Relaxed surfaces of Ca4Co8Ge7GaK (I4mm)

Miller indices refer to the conventional cell with roughly a = 3.9 Å, c = 49.0 Å. A slab's termination, or an adsorbate's site, needn't be the most stable one. Unless it was free, the lattice is the bulk crystal's, which may come from another functional.

A (001) slab (4 Ca, 8 Co, 1 Ga, 7 Ge and 1 K atoms), relaxed in r2SCAN+rVV10 with the first 12 atoms held:
21
Lattice="3.9438 0 0 0 3.9438 0 0 0 36.2596" pbc="T T F"
Ca 1.972 1.972 12.697
Ge 0 0 14.047
Co 1.972 0 15.206
Co 0 1.972 15.206
Ga 1.972 1.972 16.451
Ca 0 0 17.78
Ge 1.972 1.972 19.13
Co 1.972 0 20.354
Co 0 1.972 20.354
Ge 0 0 21.561
Ca 1.972 1.972 22.898
Ge 0 0 24.248
Ca 0 0 7.807
Ge 1.972 1.972 8.83
Co 1.972 0 10.119
Co 0 1.972 10.119
Ge 0 0 11.331
Co 1.972 0 25.432
Co 0 1.972 25.432
Ge 1.972 1.972 26.642
K 0 0 28.42
